Relaxed surfaces of La3PbO (Pm-3m)

Miller indices refer to the conventional cell with roughly a = 5.1 Å. A slab's termination, or an adsorbate's site, needn't be the most stable one. Unless it was free, the lattice is the bulk crystal's, which may come from another functional.

A (211) slab (18 La, 6 O and 6 Pb atoms), relaxed in r2SCAN+rVV10 with the first 10 atoms held:
30
Lattice="7.1492 0 0 0 8.7559 0 0 0 26.9909" pbc="T T F"
La 0 0 11.948
Pb 3.575 0 11.948
O 3.575 4.378 11.948
La 1.787 2.919 12.979
La 5.362 2.919 12.979
O 0 1.459 14.011
Pb 0 5.837 14.011
La 3.575 5.837 14.011
La 1.787 0 15.043
La 5.362 0 15.043
La 0 5.601 7.904
Pb 3.575 6.055 8.038
O 3.575 1.284 8.354
La 1.735 0.035 8.717
La 5.414 0.035 8.717
La 3.575 3.117 9.683
O 0 7.226 9.747
Pb 0 2.963 9.91
La 1.759 5.906 11.04
La 5.39 5.906 11.04
La 0 2.948 16.023
Pb 3.575 2.878 16.171
O 3.575 7.348 16.157
La 1.722 5.787 17.105
La 5.428 5.787 17.105
Pb 0 8.732 18.106
O 0 4.401 18.191
La 3.575 8.542 18.317
La 1.672 2.78 19.024
La 5.478 2.78 19.024

A (211) slab (36 La, 12 O and 12 Pb atoms), relaxed in r2SCAN+rVV10:
60
Lattice="7.1492 0 0 0 17.5119 0 0 0 28.0228" pbc="T T F"
La 1.656 0.152 7.969
La 5.494 0.152 7.969
La 3.575 2.974 8.771
Pb 0 2.977 8.896
O 0 16.058 8.867
La 3.575 11.482 8.956
Pb 0 11.885 9.041
O 0 7.157 9.307
La 1.802 5.894 9.818
La 5.348 5.894 9.818
La 1.749 14.642 9.844
La 5.401 14.642 9.844
La 0 8.99 10.634
O 3.575 13.035 10.749
O 3.575 4.37 10.845
Pb 3.575 0.035 10.859
Pb 3.575 8.789 10.919
La 0 0.072 10.97
La 1.81 2.904 11.968
La 5.339 2.904 11.968
La 1.805 11.749 12.086
La 5.344 11.749 12.086
Pb 0 5.85 12.885
O 0 10.206 12.927
Pb 0 14.645 12.906
La 3.575 5.76 13.001
La 3.575 14.568 12.953
O 0 1.477 13.07
La 1.769 8.759 13.991
La 5.381 8.759 13.991
La 1.806 17.509 14.031
La 5.343 17.509 14.031
La 0 2.996 15.022
O 3.575 7.278 14.952
Pb 3.575 2.906 15.138
Pb 3.575 11.623 15.116
La 0 11.7 15.07
O 3.575 16.062 15.096
La 1.769 14.519 15.937
La 5.38 14.519 15.937
La 1.765 5.852 16.055
La 5.385 5.852 16.055
La 3.575 8.684 17.053
Pb 0 17.479 17.103
O 0 4.386 17.178
Pb 0 8.72 17.164
O 0 13.233 17.273
La 3.575 17.278 17.389
La 1.773 2.862 18.205
La 5.376 2.862 18.205
La 1.826 11.625 18.179
La 5.323 11.625 18.179
O 3.575 1.599 18.716
Pb 3.575 14.383 18.982
Pb 3.575 5.779 19.126
La 0 14.785 19.067
O 3.575 10.21 19.156
La 0 5.781 19.251
La 1.919 8.604 20.054
La 5.23 8.604 20.054

A (311) slab (21 La, 7 O and 7 Pb atoms), relaxed in r2SCAN+rVV10 with the first 11 atoms held:
35
Lattice="7.1492 0 0 3.5746 11.8556 0 0 0 26.3095" pbc="T T F"
O 3.575 3.233 11.631
La 1.787 1.617 12.393
La 5.362 1.617 12.393
Pb 3.575 7.544 12.393
La 7.149 7.544 12.393
O 0 0 13.155
La 3.575 4.311 13.917
Pb 7.149 4.311 13.917
La 5.362 10.239 13.917
La 8.936 10.239 13.917
O 7.149 8.622 14.679
La 5.285 11.347 8.079
La 9.013 11.347 8.079
O 3.575 9.58 8.501
La 3.575 2.442 9.207
La 5.344 8.09 9.34
La 8.954 8.09 9.34
Pb 7.149 2.148 9.41
O 7.149 6.538 10.091
Pb 7.149 10.793 10.85
La 1.746 4.902 10.876
La 5.404 4.902 10.876
La 3.575 10.727 10.925
La 5.349 6.947 15.309
La 8.95 6.947 15.309
Pb 3.575 1.065 15.496
La 7.149 0.874 15.66
O 3.575 5.441 16.348
Pb 3.575 9.552 16.799
La 7.149 9.681 16.975
La 1.836 3.767 17.12
La 5.313 3.767 17.12
O 7.149 2.466 17.267
Pb 7.149 6.459 18.224
La 3.575 6.778 18.448

A (221) slab (42 La, 14 O and 14 Pb atoms), relaxed in r2SCAN+rVV10:
70
Lattice="7.1492 0 0 0 21.4476 0 0 0 27.4356" pbc="T T F"
La 0 20.678 7.543
Pb 3.575 20.142 7.982
La 1.745 17.269 8.585
La 5.404 17.269 8.585
O 0 1.09 8.724
La 1.741 6.565 8.871
La 5.409 6.565 8.871
O 3.575 11.998 9.097
La 0 3.456 9.4
Pb 0 14.278 9.416
La 3.575 14.272 9.362
Pb 3.575 3.713 9.608
La 1.759 11.1 10.087
La 5.39 11.1 10.087
O 3.575 16.752 10.224
La 1.828 0.62 10.339
La 5.321 0.62 10.339
O 0 5.874 10.421
Pb 0 19.097 11.012
Pb 3.575 8.305 11.245
La 3.575 19.056 11.269
La 0 8.23 11.519
O 0 10.733 11.872
La 1.795 16.159 11.965
La 5.354 16.159 11.965
O 3.575 0.042 12.061
La 1.774 5.357 12.161
La 5.375 5.357 12.161
Pb 3.575 13.1 12.638
La 0 13.081 12.74
Pb 0 2.382 12.814
La 3.575 2.39 12.965
O 0 15.461 13.594
La 1.787 10.128 13.718
La 5.362 10.128 13.718
La 1.787 20.852 13.718
La 5.362 20.852 13.718
O 3.575 4.795 13.841
La 0 17.866 14.471
Pb 3.575 17.874 14.622
La 3.575 7.175 14.696
Pb 0 7.156 14.797
La 1.801 14.899 15.275
La 5.348 14.899 15.275
O 0 20.214 15.374
La 1.779 4.097 15.47
La 5.37 4.097 15.47
O 3.575 9.523 15.563
La 3.575 12.026 15.917
La 0 1.2 16.166
Pb 0 11.951 16.191
Pb 3.575 1.159 16.423
O 3.575 14.382 17.014
La 1.746 19.636 17.096
La 5.403 19.636 17.096
O 0 3.504 17.212
La 1.816 9.156 17.349
La 5.333 9.156 17.349
Pb 0 16.543 17.828
Pb 3.575 5.978 18.019
La 3.575 16.8 18.036
La 0 5.984 18.073
O 0 8.258 18.339
La 1.834 13.691 18.565
La 5.315 13.691 18.565
O 3.575 19.166 18.711
La 1.829 2.987 18.851
La 5.32 2.987 18.851
Pb 0 0.114 19.454
La 3.575 21.025 19.892

A (221) slab (21 La, 7 O and 7 Pb atoms), relaxed in r2SCAN+rVV10 with the first 15 atoms held:
35
Lattice="7.1492 0 0 3.5746 10.7238 0 0 0 26.593" pbc="T T F"
La 1.787 0.596 11.19
La 5.362 0.596 11.19
O 7.149 5.958 11.19
Pb 3.575 8.341 12.033
La 7.149 8.341 12.033
O 3.575 0 12.875
La 1.787 5.362 12.875
La 5.362 5.362 12.875
La 3.575 2.383 13.718
Pb 7.149 2.383 13.718
O 3.575 4.766 14.56
La 5.362 10.128 14.56
La 8.936 10.128 14.56
La 3.575 7.149 15.403
Pb 7.149 7.149 15.403
La 1.758 1.914 7.943
La 5.391 1.914 7.943
O 3.575 7.268 8.324
La 3.575 9.528 8.461
Pb 7.149 9.625 8.649
La 5.394 6.443 9.387
La 8.905 6.443 9.387
O 7.149 1.112 9.462
Pb 3.575 3.572 10.337
La 7.149 3.493 10.53
La 1.816 4.165 16.261
La 5.333 4.165 16.261
O 3.575 9.52 16.307
Pb 3.575 1.175 17.07
La 7.149 1.323 17.199
O 7.149 3.711 17.869
La 5.406 9.017 17.941
La 8.893 9.017 17.941
Pb 3.575 6.114 18.63
La 7.149 5.595 19.028

A (311) slab (42 La, 14 O and 14 Pb atoms), relaxed in r2SCAN+rVV10:
70
Lattice="12.3828 0 0 -4.1276 13.6896 0 0 0 26.3095" pbc="T T F"
O 5.779 12.95 8.303
La 8.167 0.689 8.542
La 5.119 10.795 8.561
La 0.846 4.017 8.667
La 7.446 3.996 8.687
La 6.332 7.635 8.683
La -1.193 10.809 8.661
Pb 2.233 0.666 8.801
Pb 0.13 7.51 8.781
O 6.228 1.935 9.394
O 4.197 8.669 9.394
La 7.447 13.444 9.801
La 9.529 6.604 9.944
La 4.201 3.103 10.078
Pb 10.335 3.093 10.128
La 3.146 6.587 10.095
La 2.118 9.909 10.145
Pb 8.258 9.979 10.111
La 1.058 13.434 10.138
O 2.051 4.348 10.733
O -0.013 11.195 10.719
Pb 6.268 5.626 11.495
Pb 4.173 12.456 11.538
La 1.04 2.207 11.713
La 7.279 2.203 11.713
La 0.033 5.59 11.722
La 5.221 9.032 11.724
La -1.006 9.05 11.741
La -2.038 12.422 11.729
O 8.187 13.658 12.198
O 10.236 6.832 12.274
Pb 4.116 1.256 13.148
La 8.235 8.121 13.148
La 10.339 1.213 13.162
La 3.096 4.667 13.155
La 9.287 4.667 13.155
Pb 2.076 8.077 13.161
La 1.032 11.512 13.155
La 7.223 11.512 13.155
O 8.339 2.502 14.035
O 6.26 9.365 14.112
La 0.97 0.302 14.586
La 7.197 0.283 14.569
La 6.159 3.744 14.587
La -1.087 7.131 14.596
La 5.152 7.126 14.597
La 4.102 10.602 14.581
Pb -0.077 3.708 14.814
Pb -2.109 10.567 14.772
O 4.14 4.985 15.577
O 2.077 11.828 15.591
La 3.045 2.747 16.215
La 1.991 6.231 16.231
Pb 8.239 6.24 16.181
La 1.006 9.589 16.171
Pb 6.188 13.044 16.199
La -0.054 13.115 16.164
La 9.045 2.73 16.366
La 7 9.58 16.508
O 1.995 0.665 16.916
O -0.037 7.399 16.916
Pb 6.062 1.824 17.529
Pb 3.958 8.668 17.509
La -0.141 1.699 17.627
La -1.255 5.338 17.623
La 5.345 5.316 17.643
La 3.257 12.215 17.648
La -3.055 12.228 17.749
La -1.976 8.645 17.768
O 8.667 10.073 18.007

A (310) slab (42 La, 14 O and 14 Pb atoms), relaxed in r2SCAN+rVV10:
70
Lattice="10.1105 0 0 0 15.9861 0 0 0 26.8302" pbc="T T F"
La 0.028 8.195 7.969
O 2.153 7.737 8.172
Pb 0.024 15.858 8.183
La 2.747 5.561 8.538
La 7.265 5.555 8.702
La 7.764 13.441 8.663
La 2.381 13.453 8.667
La 0.002 3.229 9.205
La 5.163 3.133 9.446
O 2.555 3.312 9.43
O 7.703 3.25 9.386
Pb 0.011 11.193 9.519
Pb 5.079 11.486 9.536
La 2.879 8.994 10.035
La 2.506 0.902 10.183
La 7.665 0.877 10.206
La 7.206 8.96 10.158
Pb 10.056 6.41 10.865
O 2.552 14.391 10.897
O 7.584 14.374 10.894
Pb 5.009 6.363 11.057
La 5.07 14.493 11.105
La 0.015 14.37 11.217
La 2.482 4.055 11.852
La 7.631 4.069 11.865
La 2.566 12.035 11.94
La 7.567 12.012 11.93
Pb 0.018 1.619 12.535
Pb 5.068 1.718 12.525
La 0.013 9.542 12.501
O 7.633 9.535 12.547
O 2.524 9.565 12.454
La 5.066 9.57 12.762
La 2.522 7.223 13.418
La 7.578 7.164 13.412
La 2.548 15.205 13.413
La 7.603 15.169 13.417
La 0.011 4.818 14.068
La 5.068 4.845 14.329
O 2.578 4.853 14.283
Pb 0.013 12.67 14.305
Pb 5.073 12.769 14.295
O 7.579 4.822 14.376
La 2.511 2.375 14.9
La 7.621 2.353 14.89
La 2.575 10.319 14.965
La 7.537 10.332 14.978
La 5.07 0.017 15.613
La 0.015 15.881 15.725
Pb 10.064 8.024 15.773
O 2.529 0.013 15.936
O 7.607 15.983 15.933
Pb 5 7.978 15.966
La 2.61 13.511 16.624
La 7.561 13.486 16.647
La 2.151 5.427 16.673
La 7.934 5.393 16.795
Pb 0.024 2.901 17.295
Pb 5.066 3.195 17.312
O 2.648 11.137 17.444
O 7.61 11.076 17.4
La 0.107 11.255 17.384
La 5.057 11.159 17.626
La 2.21 8.832 18.128
La 2.708 0.947 18.167
La 7.437 0.935 18.163
La 7.802 8.827 18.292
Pb 5.08 14.516 18.647
O 7.208 6.651 18.659
La 5.083 6.193 18.861

A (311) slab (21 La, 7 O and 7 Pb atoms), relaxed in r2SCAN+rVV10 with the first 15 atoms held:
35
Lattice="7.1492 0 0 3.5746 11.8556 0 0 0 27.0716" pbc="T T F"
O 7.149 6.467 11.631
La 1.787 4.85 12.393
La 5.362 4.85 12.393
La 3.575 10.778 12.393
Pb 7.149 10.778 12.393
O 3.575 3.233 13.155
La 1.787 1.617 13.917
La 5.362 1.617 13.917
Pb 3.575 7.544 13.917
La 7.149 7.544 13.917
O 0 0 14.679
La 3.575 4.311 15.441
Pb 7.149 4.311 15.441
La 5.362 10.239 15.441
La 8.936 10.239 15.441
La 3.575 8.385 7.903
Pb 7.149 8.715 8.132
La 7.149 5.436 9.327
La 5.253 11.39 9.322
La 9.046 11.39 9.32
Pb 3.574 5.534 9.479
O 3.575 9.609 10.01
La 3.575 2.419 10.733
Pb 7.149 2.217 10.835
La 5.357 8.146 11.016
La 8.941 8.147 11.017
O 7.148 8.611 16.196
Pb 3.573 1.15 16.954
La 5.342 7.051 16.953
La 8.954 7.051 16.953
La 7.147 0.939 17.11
O 3.573 5.481 17.771
La 1.831 3.831 18.432
La 5.316 3.833 18.432
O 7.148 2.505 18.736
